Relaxed point defects in TeSSeCdHg2 (Cc)

Each is one defect in a periodic cell, named by the atoms that it adds and removes. Nearby atoms may have rearranged, and its site needn't be the most stable one. Unless it was free, the lattice is the bulk crystal's, which may come from another functional.

Cd in place of one Te atom (Cd9Hg16S8Se8Te7, charge -2), relaxed in r2SCAN+rVV10:
48
Lattice="-6.2905 6.5459 7.1254 -6.2905 -6.5459 7.1254 8.8303 6.5459 7.1169" pbc="T T T"
Cd 0.012 1.057 1.325
Te -1.205 -1.134 3.287
Hg -2.464 1.165 4.309
Hg 1.076 3.002 4.387
Te -2.466 1.144 7.109
Se 1.267 3.175 7.104
S 4.957 5.442 7.133
S -2.532 5.547 7.109
Hg -3.82 -1.207 7.854
Hg -3.816 3.488 7.93
Hg -0.071 5.309 7.892
Cd 0.159 1.032 8.175
Hg 3.764 3.47 8.203
Cd -3.584 7.585 8.285
Se -7.612 -3.185 10.446
S 3.86 7.583 10.578
Te -3.866 -1.186 10.668
S -0.186 1.036 10.681
Se -3.851 3.42 10.653
Te 0.033 5.385 10.709
S -7.588 1.046 10.771
Se 3.605 3.128 10.828
S -3.624 7.602 10.915
Hg -5.094 1.215 11.442
Hg -8.937 3.218 11.395
Hg 2.815 9.72 11.439
Cd -8.742 -1.091 11.637
Hg -1.383 3.092 11.639
Cd 2.766 5.529 11.557
Hg -1.107 7.793 11.562
Cd -1.253 -1.042 11.701
Cd -4.978 5.588 11.736
Hg 1.826 1.072 12.497
Hg 1.687 3.321 14.134
S 2.606 5.706 14.122
Se -8.829 3.16 14.181
Se 2.557 9.535 14.169
Hg 1.425 11.953 14.157
Te -5.054 1.142 14.26
Se -1.227 3.252 14.308
S -5.053 5.501 14.29
Te -1.247 7.687 14.351
Cd -2.356 1.028 15.136
Hg -6.36 3.466 15.165
Hg -2.585 5.337 15.171
Cd 1.359 7.515 15.375
Se -6.185 3.428 17.849
Te -2.625 5.738 17.964

Cd in place of one Te atom (Cd9Hg16S8Se8Te7, charge -4), relaxed in r2SCAN+rVV10:
48
Lattice="-6.2905 6.5459 7.1254 -6.2905 -6.5459 7.1254 8.8303 6.5459 7.1169" pbc="T T T"
Te -1.346 -1.224 3.285
Hg -2.558 1.092 4.197
Hg 0.913 3.057 4.391
Te -2.501 1.122 7.042
Se 1.387 3.149 7.047
S 5.292 5.645 7.061
S -2.519 5.469 7.219
Hg -6.452 6.114 7.612
Hg -3.848 -1.221 7.781
Hg -3.955 3.403 7.81
Hg -0.05 5.194 7.898
Hg 4.003 3.731 7.987
Cd 0.151 1.068 8.115
Hg -6.135 -3.778 8.283
Se 3.613 3.231 10.547
S -0.189 1.051 10.587
Se -4.006 3.331 10.594
S 3.731 7.512 10.582
Se -7.852 -3.095 10.658
Te -3.818 -1.24 10.654
S -7.675 0.978 10.651
Te -0.056 5.328 10.716
Se 0.027 9.86 10.733
S -3.838 7.574 10.758
Hg -5.207 1.067 11.437
Hg -1.332 7.704 11.489
Hg -1.57 3.012 11.563
Hg -8.945 3.143 11.568
Cd -5.118 5.536 11.644
Cd -1.148 -1.024 11.667
Cd 2.672 5.44 11.655
Hg 2.652 9.571 11.651
Cd -8.966 -0.978 11.771
Hg 1.145 1.791 13.1
Se -1.223 3.218 14.234
S 2.535 5.427 14.176
S -5.036 5.564 14.189
Te -5.072 1.093 14.263
Se -8.723 3.133 14.315
Te -1.282 7.687 14.295
Se 2.342 9.741 14.273
Cd -2.372 1.01 15.112
Hg -2.571 5.283 15.081
Hg -6.283 3.552 15.175
Cd 1.423 7.439 15.188
Cd -10.2 0.975 15.283
Te -2.813 5.553 17.865
Cd -2.398 7.838 19.723

Cd in place of one Te atom (Cd9Hg16S8Se8Te7, charge -1, atomic moments summing to 0.6 μB), relaxed in r2SCAN+rVV10:
48
Lattice="-6.2905 6.5459 7.1254 -6.2905 -6.5459 7.1254 8.8303 6.5459 7.1169" pbc="T T T"
Cd -0.034 1.017 1.32
Te -1.212 -1.087 3.293
Hg -2.486 1.196 4.365
Hg 1.06 3.094 4.478
S 4.973 5.435 7.144
S -2.552 5.541 7.084
Te -2.416 1.134 7.158
Se 1.259 3.182 7.151
Hg -3.842 -1.188 7.842
Hg -3.806 3.46 7.925
Hg -0.075 5.344 7.887
Hg 3.769 3.463 8.224
Cd 0.208 1.017 8.255
Se -7.603 -3.197 10.451
Se -3.847 3.418 10.645
S 3.867 7.597 10.587
Te -3.838 -1.178 10.655
S -7.58 1.042 10.731
Te 0.015 5.399 10.699
S -0.075 1.057 10.787
S -3.748 7.624 10.793
Se 3.578 3.127 10.861
Hg -8.956 3.155 11.325
Hg -5.084 1.204 11.429
Hg 2.765 9.722 11.421
Cd 2.75 5.55 11.548
Hg -1.203 7.786 11.479
Cd -8.757 -1.082 11.604
Hg -1.39 3.108 11.625
Cd -1.233 -1.026 11.707
Cd -4.981 5.566 11.746
Hg 1.937 0.992 12.57
Se -8.828 3.197 14.128
S 2.593 5.71 14.106
Te -5.03 1.147 14.245
Se 2.569 9.509 14.151
Hg 1.392 11.88 14.231
Se -1.185 3.241 14.296
Hg 1.704 3.326 14.28
S -5.044 5.5 14.293
Te -1.299 7.699 14.283
Hg -2.563 5.329 15.139
Cd -2.33 1.031 15.152
Hg -6.35 3.456 15.156
Cd 1.303 7.513 15.326
Cd -9.76 1.065 15.36
Se -6.22 3.416 17.835
Te -2.635 5.73 17.943
